Relaxed structures: amorphous SiO2/HfO2 with an oxide layer of 75% W and 25% Th

Each slab has the added oxide between SiO2 below and HfO2 above. Learned potentials melted, quenched and relaxed it. DFT then relaxed only its middle, for up to 12 steps.

A slab (Hf24O118Si24Th2W6), relaxed in r2SCAN:
174
Lattice="10.5 0 0 0 10.5 0 0 0 30" pbc="T T F"
O 7.008 1.477 5.019
O 7.602 4.289 5.052
O 7.91 9.407 5.105
O 3.692 1.853 5.219
O 3.615 4.779 5.32
O 8.846 6.849 5.278
O 2.352 7.379 5.395
O 5.194 10.15 5.423
O 0.074 8.82 5.628
O 2.514 9.981 5.721
Si 6.789 10.482 5.664
Si 7.038 2.917 5.789
Si 9.007 8.393 5.83
Si 7.943 5.652 5.925
Si 3.836 0.393 5.973
Si 3.943 3.288 5.974
Si 2.973 6.073 6.142
Si 1.629 8.667 6.116
O 6.534 6.389 6.237
O 5.534 3.272 6.33
O 1.665 5.462 6.893
O 8.116 2.613 6.955
O 4.109 6.675 7.148
O 2.869 3.189 7.204
O 8.678 5.124 7.289
O 6.96 10.434 7.284
O 8.649 8.45 7.429
O 0.127 3.354 7.507
O 3.984 0.674 7.579
Si 5.672 6.67 7.568
Si 1.584 4.051 7.672
O 1.655 8.47 7.742
Si 9.042 3.619 7.803
Si 7.398 9.168 8.205
O 6.181 8.06 8.264
O 5.913 5.393 8.536
Si 3.49 0.67 9.082
O 1.976 0.108 9.165
O 1.745 4.167 9.284
Si 1.642 9.019 9.28
O 8.776 3.474 9.39
O 7.97 9.65 9.606
O 3.487 2.116 9.71
O 0.115 8.802 9.781
O 4.568 10.265 9.909
O 8.95 6.607 10.047
Si 5.494 5.16 10.109
Si 2.834 3.463 10.246
O 4.101 4.425 10.275
O 2.738 8.476 10.367
Si 9.325 9.461 10.472
O 6.658 4.281 10.777
Si 8.133 3.65 10.857
O 9.783 0.409 10.981
O 5.19 6.466 11.07
W 4.118 9.419 11.537
O 8.027 2.242 11.635
O 2.153 3.149 11.656
W 9.212 6.552 11.721
O 8.826 8.531 11.727
O 9.044 4.671 11.771
O 0.553 6.528 11.986
Si 9.221 1.295 12.206
O 5.858 9.481 12.208
O 3.254 0.14 12.313
O 2.964 5.626 12.548
Si 4.335 6.468 12.477
O 10.375 2.275 12.681
O 7.545 6.502 12.729
O 3.839 7.974 12.739
Si 1.247 3.02 12.961
Si 1.517 5.922 13.194
O 8.731 0.308 13.373
O 0.87 4.49 13.546
O 5.261 5.945 13.696
O 9.614 7.64 13.817
Th 7.434 9.149 13.791
Si 6.829 5.687 13.973
O 2.005 2.219 14.126
O 7.048 4.06 14.069
O 6.433 1.028 14.467
O 1.52 6.844 14.532
W 6.623 2.606 15.213
O 0.983 9.551 15.198
O 7.401 6.456 15.251
W 10.476 7.844 15.377
O 5.966 8.813 15.635
Si 1.777 2.419 15.708
O 5.158 2.952 16.002
O 2.318 3.848 16.149
O 8.952 8.531 16.087
O 0.28 2.132 16.246
O 2.595 1.091 16.306
O 10.156 6.202 16.279
O 7.918 2.476 16.47
W 1.975 9.933 16.729
O 3.492 9.058 16.844
O 4.6 6.655 16.949
Hf 8.246 6.494 17.099
O 1.03 8.126 17.134
W 5.347 8.358 17.24
Th 1.979 5.558 17.412
O 7.074 5.066 17.623
Hf 9.483 2.498 17.717
O 6.863 7.609 18.026
O 5.705 9.908 18.161
O 0.414 4.025 18.313
O 1.171 10.299 18.309
O 3.624 4.716 18.618
O 9.277 0.821 18.701
Hf 5.501 5.643 18.78
O 9.31 7.338 18.889
O 3.693 0.461 19.161
O 1.818 7.078 19.249
O 4.641 7.548 19.195
Hf 0.5 8.529 19.233
O 8.673 3.58 19.284
O 5.594 3.829 19.839
Hf 5.478 0.145 20.041
O 6.993 5.883 20.338
O 1.779 2.432 20.37
Hf 0.195 3.944 20.365
O 7.183 9.34 20.408
Hf 8.624 0.452 20.535
O 6.961 1.587 20.471
Hf 3.467 3.838 20.498
Hf 8.137 7.501 20.548
O 1.81 4.982 20.608
Hf 3.276 7.52 20.596
O 1.831 9.174 20.643
Hf 2.558 0.622 20.677
Hf 7.367 3.781 20.681
O 9.69 9.08 20.91
O 4.276 1.899 21.131
O 9.569 5.52 21.118
O 4.28 5.72 21.099
O 4.399 9.285 21.142
O 9.681 2.128 21.157
O 3.121 0.376 22.722
O 8.371 0.359 22.721
O 3.122 3.87 22.715
O 8.371 3.86 22.716
O 3.121 7.378 22.718
O 8.371 7.362 22.719
O 0.401 0.369 22.917
O 5.651 0.367 22.914
O 0.4 3.867 22.917
O 5.65 3.867 22.911
O 0.398 7.372 22.918
O 5.65 7.37 22.913
Hf 4.535 2.118 23.2
Hf 9.786 2.116 23.203
Hf 4.538 5.619 23.197
Hf 9.788 5.616 23.202
Hf 4.534 9.119 23.204
Hf 9.784 9.119 23.206
Hf 1.871 0.372 24.308
Hf 7.12 0.362 24.305
Hf 1.876 3.869 24.303
Hf 7.123 3.862 24.301
Hf 1.873 7.372 24.305
Hf 7.121 7.363 24.304
O 0.726 2.121 24.733
O 3.169 2.125 24.677
O 5.974 2.115 24.728
O 8.415 2.111 24.674
O 0.731 5.621 24.728
O 3.172 5.622 24.669
O 5.978 5.616 24.725
O 8.42 5.606 24.674
O 0.724 9.124 24.734
O 3.166 9.123 24.678
O 5.973 9.115 24.732
O 8.415 9.107 24.68

A slab (Hf24O118Si24Th2W6), relaxed in r2SCAN:
174
Lattice="10.5 0 0 0 10.5 0 0 0 31" pbc="T T F"
O 0.666 5.363 5.38
O 9.705 2.914 5.462
O 2.442 7.147 5.75
O 4.953 0.424 5.821
O 10.183 0.298 5.889
O 7.594 1.298 5.9
O 0.193 8.203 5.986
O 2.316 9.972 5.987
Si 9.18 1.547 6.239
Si 10.303 4.247 6.196
O 4.221 5.457 6.228
Si 0.956 6.766 6.203
O 5.508 2.968 6.356
O 4.506 8.368 6.448
Si 6.073 1.426 6.503
O 6.653 5.391 6.493
Si 0.749 9.684 6.452
Si 3.874 9.891 6.523
O 9.153 5.271 6.654
Si 3.725 6.947 6.686
Si 5.353 4.503 6.873
O 0.578 3.699 7.517
Si 7.882 5.614 7.499
O 9.308 1.839 7.837
O 0.909 6.389 7.802
O 6.154 0.969 8.068
O 7.91 7.113 8.149
O 0.769 9.697 8.085
O 3.804 10.355 8.087
O 3.369 6.848 8.282
O 5.13 4.514 8.494
Si 10.492 2.656 8.612
O 7.689 4.542 8.72
Si 4.909 0.551 9.037
O 1.204 1.643 8.99
Si 2.011 6.292 8.988
Si 0.953 0.08 9.428
Si 6.339 4.746 9.57
O 4.404 1.966 9.717
O 2.471 4.887 9.704
Si 7.688 7.252 9.789
O 9.913 3.332 9.915
O 6.419 6.266 10.155
O 1.1 6.891 10.22
O 10.093 0.167 10.326
O 5.179 10.148 10.335
O 2.051 9.885 10.414
O 9.033 6.721 10.465
O 7.459 8.701 10.478
O 6.354 3.602 10.688
Si 5.036 2.723 11.004
Si 10.383 6.413 11.232
Si 2.605 4.442 11.274
Si 10.466 3.367 11.433
O 1.575 3.216 11.536
O 4.045 3.818 11.627
O 10.196 4.899 11.81
Si 5.036 0.077 11.915
Si 9.961 0.501 11.918
O 5.506 1.633 12.103
Si 7.521 9.134 12.059
Si 2.171 9.754 12.054
O 9.821 2.102 12.206
O 2.428 5.7 12.255
O 3.523 0.06 12.436
O 8.598 10.284 12.373
O 0.207 7.193 12.611
O 6.083 9.6 12.629
O 0.804 10.418 12.639
O 2.475 8.297 12.688
O 7.907 7.83 12.924
Si 1.747 6.908 13.118
O 8.21 5.218 13.908
W 7.702 6.814 14.451
O 1.776 6.432 14.636
O 5.988 6.535 14.639
Th 6.136 4.033 14.923
O 3.884 4.747 15.196
O 7.425 2.122 15.252
O 5.876 10.437 15.673
O 8.421 7.695 15.824
W 2.575 5.537 16.167
O 7.439 4.869 16.332
O 1.534 2.337 16.409
O 5.314 2.699 16.518
W 6.678 1.137 16.58
O 0.982 4.883 16.778
O 3.051 7.078 16.849
O 8.068 0.089 17.328
O 0.081 8.589 17.463
O 3.093 4.26 17.651
Hf 8.659 8.487 17.845
W 1.373 3.106 17.901
O 3.631 9.432 18.091
O 5.402 0.879 18.173
O 7.324 2.582 18.239
O 9.915 3.422 18.169
Hf 8.146 4.444 18.159
Hf 1.874 8.405 18.24
O 6.345 8.412 18.254
O 8.165 6.609 18.415
Hf 4.814 3.189 18.454
O 5.715 4.972 18.515
O 0.786 1.399 18.71
O 2.953 2.303 18.936
W 5.22 9.725 19.048
O 1.923 6.718 19.091
Th 9.051 1.171 19.367
Hf 6.408 6.644 19.533
O 8.903 9.358 19.669
O 1.426 9.46 19.967
O 7.632 4.797 20.127
O 6.655 10.257 20.128
O 1.027 4.119 20.224
O 4.872 8.027 20.207
Hf 2.171 0.889 20.287
O 4.043 10.417 20.444
O 5.083 2.792 20.556
O 3.841 5.041 20.606
Hf 1.713 5.986 20.847
O 8.171 2.086 21.147
O 0.405 1.418 21.2
O 7.277 7.308 21.183
O 0.102 7.027 21.299
Hf 7.637 9.136 21.622
O 2.809 2.342 21.726
W 4.135 3.738 21.767
Hf 7.731 3.806 21.821
O 2.582 7.52 21.904
Hf 0.718 8.77 21.861
Hf 4.045 8.918 21.904
Hf 0.747 3.201 21.956
O 9.546 4.352 22.379
O 5.797 4.463 22.419
O 9.453 9.71 22.356
O 2.376 10.069 22.367
O 2.345 4.624 22.462
O 5.877 9.684 22.469
O 4.166 3.421 24.046
O 7.664 3.425 24.045
O 0.671 8.674 24.032
O 4.166 8.672 24.043
O 7.665 8.674 24.036
O 0.663 3.423 24.05
O 0.669 0.704 24.229
O 4.17 0.7 24.242
O 7.667 0.702 24.236
O 0.671 5.949 24.235
O 4.168 5.948 24.236
O 7.669 5.952 24.233
Hf 2.419 4.833 24.529
Hf 5.918 4.835 24.525
Hf 9.417 4.837 24.53
Hf 2.418 10.086 24.521
Hf 5.919 10.086 24.526
Hf 9.418 10.089 24.515
Hf 0.667 2.168 25.63
Hf 4.169 2.172 25.631
Hf 7.668 2.173 25.629
Hf 0.671 7.426 25.619
Hf 4.17 7.419 25.626
Hf 7.67 7.424 25.621
O 2.414 1.023 26.05
O 9.42 1.025 26.047
O 2.418 3.465 26.005
O 5.916 3.466 26
O 9.412 3.469 26.007
O 5.919 6.273 26.049
O 9.42 6.28 26.049
O 2.413 8.717 25.996
O 5.922 8.715 25.998
O 9.419 8.72 25.986
O 5.921 1.023 26.057
O 2.421 6.275 26.051

A slab (Hf24O118Si24Th2W6), relaxed in r2SCAN:
174
Lattice="10.5 0 0 0 10.5 0 0 0 31" pbc="T T F"
O 6.724 8.22 5.33
O 9.567 7.525 5.351
O 1.742 6.793 5.807
O 4.538 7.1 5.851
Si 8.147 7.855 6.119
Si 0.199 6.823 6.329
Si 5.357 8.448 6.268
O 7.968 3.675 6.5
O 10.166 5.298 6.579
Si 3.17 6.574 6.579
O 4.016 9.436 6.61
O 6.979 1.038 6.792
O 5.403 3.307 6.78
O 3.407 5.007 6.831
O 8.493 9.266 6.901
O 7.877 6.436 6.964
Si 6.842 2.643 7.128
Si 8.683 5.002 7.185
O 6.141 8.973 7.625
Si 7.304 10.127 7.613
Si 4.506 4.257 7.746
O 0.11 7.643 7.731
O 3.148 7.397 7.984
Si 3.329 9.028 8.058
O 1.824 9.548 8.308
O 6.963 2.756 8.737
O 5.345 5.358 8.66
O 3.683 3.305 8.757
O 8.854 4.557 8.758
Si 0.592 8.653 8.895
O 7.638 0.006 9.139
O 9.391 1.949 9.385
O 4.172 9.455 9.374
O 10.077 9.801 9.378
Si 8.34 3.198 9.549
Si 9.046 0.429 9.82
Si 5.212 5.945 10.153
O 0.922 7.856 10.265
Si 3.871 3.411 10.391
O 6.604 6.724 10.453
O 4.047 7.029 10.489
O 2.393 3.89 10.806
Si 4.096 8.637 10.799
O 4.896 4.568 10.931
O 4.304 2.083 11.235
O 8.199 3.178 11.201
O 0.182 2.646 11.341
O 8.971 0.631 11.482
O 8.169 8.673 11.474
Si 6.771 7.86 11.601
O 5.495 8.86 11.602
O 2.766 9.061 11.64
Si 1.281 8.393 11.766
Si 1.473 3.327 11.98
Si 9.295 2.229 12.063
O 0.121 9.396 12.341
O 9.457 6.018 12.741
Si 8.999 9.431 12.671
Si 3.889 2.025 12.835
O 2.244 2.182 12.819
O 1.379 7.139 12.771
O 1.137 4.535 12.976
O 6.903 7.003 12.977
Si 0.474 5.935 13.332
O 4.244 0.662 13.627
O 9.593 2.262 13.632
O 4.46 3.317 13.659
Si 8.337 6.736 13.678
O 8.001 10.315 13.65
O 9.008 8.213 13.978
O 4.309 6.406 14.658
O 1.912 0.86 14.937
O 8.021 5.707 14.869
O 4.046 8.955 14.926
O 0.416 5.987 14.955
W 3.525 0.13 15.374
Hf 0.319 1.989 15.431
O 6.618 8.559 15.39
O 9.726 0.288 15.47
W 8.181 9.889 15.534
Th 4.317 4.29 15.573
O 1.772 3.714 15.702
W 5.228 7.477 15.806
O 6.528 3.443 15.864
O 9.485 3.733 16.009
O 4.626 1.297 16.232
W 8.004 4.652 16.437
O 7.246 0.555 16.547
O 6.016 5.95 16.496
W 1.095 5.235 16.572
O 8.834 8.687 16.677
O 2.749 5.869 16.872
O 2.797 9.931 16.924
O 0.59 1.453 17.333
O 0.599 7.023 17.286
O 4.374 7.93 17.29
Hf 6.171 2.143 17.446
O 8.621 5.944 17.46
O 4.543 3.42 17.748
Hf 2.281 8.127 17.686
O 7.635 3.545 18.02
O 0.514 4.468 18.042
O 0.566 9.321 18.277
Hf 9.468 7.79 18.398
Si 0.661 0.455 18.629
O 7.366 7.939 18.796
O 2.042 0.687 19.496
O 6.059 2.303 19.522
O 2.636 7.721 19.492
O 9.886 0.802 19.592
Hf 4.331 3.838 19.73
O 2.608 4.638 19.712
O 6.23 10.274 19.711
O 5.972 4.997 19.834
O 10.003 6.294 19.775
O 9.516 3.402 20.174
Hf 7.6 3.675 20.161
Hf 0.7 4.514 20.195
O 9.146 8.764 20.227
W 7.184 8.83 20.365
O 5.487 7.98 20.801
O 4.165 2.388 21.154
Hf 5.917 1.05 21.28
O 1.084 2.726 21.3
Hf 2.447 1.194 21.377
Hf 9.799 1.63 21.361
O 7.68 2.149 21.452
Hf 6.112 6.18 21.485
Hf 9.811 7.156 21.599
Th 3.012 7.746 21.581
O 7.714 7.506 21.723
O 7.678 4.922 21.834
O 0.942 8.152 21.814
O 0.592 5.455 21.931
O 4.24 5.546 21.864
O 7.436 10.15 21.866
O 4.089 10.322 21.871
O 0.724 0.256 21.973
O 2.472 6.432 23.55
O 9.467 6.437 23.549
O 2.463 1.183 23.557
O 5.975 1.184 23.555
O 9.468 1.19 23.555
O 5.967 6.435 23.552
O 2.469 3.903 23.746
O 5.968 3.905 23.742
O 9.468 3.91 23.75
O 2.466 9.155 23.747
O 9.467 9.16 23.746
O 5.968 9.157 23.751
Hf 0.719 5.022 24.032
Hf 4.218 5.021 24.033
Hf 7.717 5.024 24.032
Hf 0.717 10.275 24.038
Hf 4.217 10.269 24.038
Hf 7.718 10.275 24.039
Hf 2.467 2.436 25.14
Hf 5.969 2.438 25.137
Hf 9.468 2.437 25.141
Hf 2.466 7.683 25.136
Hf 5.967 7.684 25.138
Hf 9.466 7.687 25.134
O 0.715 1.142 25.515
O 4.22 1.14 25.507
O 7.722 1.143 25.515
O 0.72 6.391 25.504
O 4.218 6.388 25.508
O 7.717 6.392 25.507
O 0.719 3.585 25.564
O 4.219 3.582 25.563
O 7.715 3.586 25.561
O 0.716 8.832 25.563
O 4.214 8.831 25.566
O 7.718 8.833 25.564

A slab (Hf24O118Si24Th2W6), relaxed in r2SCAN:
174
Lattice="10.5 0 0 0 10.5 0 0 0 31" pbc="T T F"
O 8.241 4.316 5.401
O 5.349 4.508 5.533
O 0.232 5.026 5.52
O 10.277 2.437 5.922
O 2.716 5.594 5.934
O 0.695 7.567 5.99
Si 9.689 3.949 6.106
Si 6.854 4.629 6.215
O 0.072 10.287 6.169
Si 1.188 6.043 6.338
O 2.595 9.152 6.349
O 8.18 1.117 6.362
Si 3.985 4.705 6.459
O 5.634 1.477 6.582
Si 9.772 1.103 6.721
O 3.477 3.138 6.697
O 6.851 6.189 6.725
Si 0.996 9.025 6.657
O 5.046 8.304 7.162
Si 7.044 1.832 7.277
Si 4.295 1.884 7.394
O 6.988 3.467 7.367
Si 3.743 9.258 7.498
O 3.729 0.395 7.712
O 9.613 4.097 7.733
O 4.532 5.652 7.709
Si 5.669 6.847 7.665
O 0.929 5.877 7.948
O 0.747 9.041 8.268
O 9.845 1.242 8.372
O 7.288 1.22 8.773
O 4.702 2.615 8.779
Si 10.188 5.199 8.772
O 3.22 8.6 8.892
O 8.946 6.193 9.056
O 6.398 7.083 9.09
Si 8.719 1.254 9.522
Si 1.763 8.841 9.569
O 2.757 4.303 9.683
Si 3.618 2.95 9.926
Si 7.634 6.524 9.956
O 2.476 1.786 10.051
O 0.238 4.655 10.188
O 8.907 2.529 10.511
O 8.881 10.469 10.498
O 1.013 7.827 10.579
O 7.031 5.242 10.723
O 2.244 9.9 10.69
Si 1.689 4.581 10.886
O 8.04 7.66 11.044
Si 2.034 0.84 11.31
O 4.251 3.155 11.397
O 2.106 5.901 11.697
O 0.505 0.834 11.81
O 6.652 2.802 11.814
Si 9.547 0.189 11.966
Si 8.27 2.631 12.018
O 1.769 3.47 12.084
Si 6.823 4.418 12.088
Si 1.173 7.149 12.068
O 10.133 6.718 12.402
Si 8.909 7.753 12.384
O 2.934 1.261 12.615
Si 3.212 2.866 12.619
O 8.372 4.133 12.695
O 9.492 9.246 12.686
O 8.734 1.314 12.822
O 5.712 5.136 12.982
O 1.71 7.82 13.44
O 7.927 7.407 13.653
O 3.77 3.597 13.933
Si 4.586 5.002 14.144
O 3.526 6.22 14.135
O 7.067 10.042 14.402
W 7.371 8.507 15.037
W 2.231 7.12 15.225
O 5.366 5.123 15.534
O 0.744 6.257 15.6
O 5.789 7.845 15.593
O 4.591 1.513 15.808
O 1.991 8.735 15.905
O 8.795 8.636 16.151
O 1.845 0.923 16.282
O 3.272 6.472 16.729
W 3.33 1.785 16.921
O 8.959 1.008 17.038
W 5.648 6.315 17.02
O 7.42 6.257 16.989
Th 0.232 10.006 17.032
O 3.068 3.579 17.065
O 8.72 3.77 17.38
Th 9.684 6.009 17.521
W 8.159 2.222 18.141
O 5.196 4.949 18.14
O 6.47 1.664 18.184
O 0.871 4.888 18.202
O 5.391 7.673 18.161
O 0.176 8.052 18.18
Hf 2.932 5.124 18.415
O 3.859 1.126 18.495
O 0.678 1.176 18.612
O 8.862 1.434 19.649
O 7.59 3.519 19.695
O 2.531 3.73 19.795
O 9.685 6.212 19.911
O 1.817 6.383 19.949
O 6.811 9.739 19.88
Hf 5.467 0.857 19.962
O 4.317 6.158 20.028
O 6.947 6.365 20.023
O 4.313 9.635 20.061
O 9.685 9.747 20.138
O 1.546 9.787 20.07
W 0.32 0.852 20.322
O 4.934 2.826 20.266
Hf 0.472 8.008 20.331
Hf 5.698 8.03 20.276
Hf 0.635 4.642 20.449
Hf 5.874 4.62 20.358
O 10.496 2.779 20.56
O 1.847 1.241 21.415
O 7.051 1.218 21.499
Hf 8.433 2.829 21.455
Hf 3.288 2.921 21.521
Hf 8.105 9.934 21.5
Hf 3.083 6.337 21.63
Hf 8.308 6.321 21.568
Hf 3.023 9.812 21.55
O 1.918 8.058 21.814
O 7.168 8.124 21.78
O 4.326 1 21.905
O 7.177 4.539 21.898
O 9.641 0.959 22.002
O 1.912 4.633 21.993
O 4.485 4.609 22.021
O 9.679 4.66 21.978
O 9.727 7.915 21.953
O 4.463 8.005 21.988
O 3.298 2.819 23.667
O 8.547 2.812 23.668
O 3.296 6.314 23.667
O 8.546 6.316 23.667
O 3.296 9.812 23.666
O 8.546 9.815 23.668
O 0.577 2.813 23.863
O 5.825 2.814 23.865
O 0.575 6.309 23.864
O 5.825 6.315 23.862
O 0.573 9.812 23.863
O 5.826 9.815 23.864
Hf 4.714 1.063 24.148
Hf 9.962 1.064 24.149
Hf 4.712 8.065 24.149
Hf 9.961 8.061 24.149
Hf 4.712 4.564 24.15
Hf 9.962 4.561 24.15
Hf 2.05 2.813 25.253
Hf 7.299 2.813 25.254
Hf 2.049 6.311 25.253
Hf 7.298 6.314 25.252
Hf 2.048 9.811 25.25
Hf 7.3 9.814 25.254
O 3.346 1.065 25.619
O 8.596 1.067 25.625
O 3.345 4.566 25.625
O 8.593 4.564 25.622
O 3.346 8.063 25.624
O 8.597 8.064 25.625
O 0.904 1.063 25.676
O 6.154 1.063 25.679
O 0.902 4.561 25.68
O 6.152 4.565 25.677
O 0.905 8.062 25.674
O 6.154 8.066 25.676

A slab (Hf24O118Si24Th2W6), relaxed in r2SCAN:
174
Lattice="10.5 0 0 0 10.5 0 0 0 31" pbc="T T F"
O 6.974 1.133 5.409
O 1.548 0.157 5.633
O 4.211 0.313 5.59
O 9.504 0.503 5.599
O 8.792 3.213 5.599
Si 8.408 1.641 5.998
O 10.424 8.464 6.127
O 9.564 5.928 6.247
Si 5.689 0.572 6.26
Si 2.854 0.858 6.305
Si 0.152 10.073 6.293
O 3.076 2.492 6.38
Si 8.686 4.574 6.544
O 7.142 5.053 6.526
O 6.045 9.573 6.754
Si 9.586 7.378 7.024
O 4.683 4.481 7.143
O 8.088 7.968 7.123
O 5.433 1.809 7.296
Si 4.251 2.934 7.442
O 8.391 1.663 7.632
Si 5.97 5.375 7.589
O 5.741 6.997 7.668
Si 6.633 8.383 7.667
O 2.651 0.529 7.916
O 0.215 10.229 7.928
O 0.504 2.255 7.971
O 9.149 4.119 8.038
Si 9.465 2.589 8.434
Si 1.196 0.878 8.549
O 10.138 7.206 8.557
O 3.826 2.789 8.982
O 6.43 4.784 9.025
O 6.766 9.087 9.109
O 9.229 2.246 9.982
O 1.357 0.79 10.112
Si 10.349 7.552 10.128
O 5.11 0.608 10.324
Si 4.473 2.159 10.344
O 0.912 8.763 10.33
Si 5.973 9.663 10.434
Si 5.912 4.796 10.543
O 4.663 5.852 10.488
O 9.002 8.143 10.839
O 5.549 3.245 10.87
O 0.403 6.278 10.948
O 4.926 8.514 10.965
Si 0.985 10.13 11.166
O 3.245 2.191 11.435
O 9.847 0.082 11.532
Si 4.313 7.082 11.497
O 7.179 9.866 11.508
Si 9.51 1.978 11.567
O 6.921 5.372 11.697
O 2.735 7.153 11.717
O 0.507 2.564 11.777
Si 8.668 9.36 11.857
O 2.124 4.608 12.036
Si 1.525 6.13 12.139
Si 1.981 3.018 12.224
O 1.958 10.159 12.393
O 8.39 2.149 12.586
O 4.97 6.563 12.911
Si 6.302 5.589 13.21
O 6.038 1.173 13.254
O 8.893 8.911 13.374
Th 3.731 0.553 13.47
O 0.95 6.507 13.584
O 2.272 2.442 13.677
O 5.944 4.147 13.763
O 4.542 8.969 13.854
O 6.909 6.662 14.301
W 6.334 2.376 14.528
O 4.556 2.345 14.911
W 5.424 7.778 14.908
Si 9.309 9.09 14.95
O 0.252 9.906 14.963
O 7.952 3.288 15.053
O 2.655 0.36 15.425
O 0.018 2.407 15.602
O 2.215 4.907 15.587
Hf 0.941 6.303 15.608
O 4.317 6.737 15.662
O 8.229 9.94 15.718
O 9.598 7.691 15.766
O 6.615 1.263 15.959
Th 2.215 2.769 16.029
Si 9.279 3.372 15.963
O 10.001 4.901 16.05
O 5.939 8.858 16.199
O 2.017 8.224 16.268
W 1.381 9.862 16.446
O 4.25 3.481 17.175
W 7.08 10.375 17.3
O 8.871 3.314 17.537
O 10.497 9.499 17.55
O 1.821 0.749 17.767
O 0.623 6.465 17.804
Hf 9.412 7.794 17.929
O 6.073 5.275 18.025
O 1.401 3.372 18.145
O 7.692 8.782 18.093
O 8.306 0.801 18.172
O 5.661 0.315 18.307
Hf 10.262 4.534 18.296
O 3.18 5.842 18.411
W 4.407 4.604 18.505
O 8.486 5.984 18.52
Hf 1.482 1.699 19.548
O 3.614 3.137 19.625
O 3.008 8.379 19.645
W 7.043 5.64 19.711
O 10.33 8.06 19.739
O 6.764 2.314 19.847
O 10.086 2.899 19.778
Hf 1.692 6.915 19.765
Hf 8.542 1.543 20.139
O 6.72 7.297 20.138
Hf 5.013 1.521 20.208
O 0.219 5.362 20.163
O 5.323 4.888 20.284
O 0.13 0.458 20.383
O 2.981 0.663 20.468
O 8.143 4.935 20.91
O 8.202 10.241 20.953
O 2.678 5.786 21.076
O 5.339 10.294 21.098
Hf 3.415 9.264 21.312
Hf 10.107 9.211 21.354
Hf 3.354 4.044 21.524
Hf 10.077 4.013 21.491
Hf 6.756 8.874 21.514
O 1.534 3.068 21.661
O 1.489 8.317 21.794
O 8.761 2.529 21.927
O 4.8 2.585 21.911
O 4.936 8 21.961
O 8.569 7.981 21.98
O 3.26 3.961 23.566
O 6.771 3.959 23.569
O 10.267 3.961 23.569
O 3.263 9.208 23.561
O 6.771 9.208 23.563
O 10.266 9.209 23.562
O 3.262 1.432 23.761
O 6.767 1.431 23.758
O 10.264 1.432 23.763
O 3.265 6.681 23.761
O 6.764 6.679 23.757
O 10.263 6.68 23.762
Hf 5.014 2.545 24.045
Hf 1.513 7.795 24.043
Hf 5.015 7.795 24.046
Hf 8.514 7.797 24.044
Hf 1.513 2.548 24.052
Hf 8.516 2.549 24.05
Hf 3.263 10.456 25.148
Hf 6.766 10.46 25.148
Hf 10.264 10.457 25.149
Hf 3.263 5.209 25.153
Hf 6.764 5.211 25.152
Hf 10.263 5.21 25.155
O 1.516 3.913 25.529
O 5.011 3.914 25.517
O 8.519 3.915 25.527
O 1.516 9.16 25.518
O 5.015 9.163 25.516
O 8.517 9.163 25.519
O 1.513 1.103 25.578
O 5.015 1.104 25.57
O 8.514 1.106 25.577
O 1.513 6.356 25.576
O 5.016 6.357 25.579
O 8.51 6.358 25.576
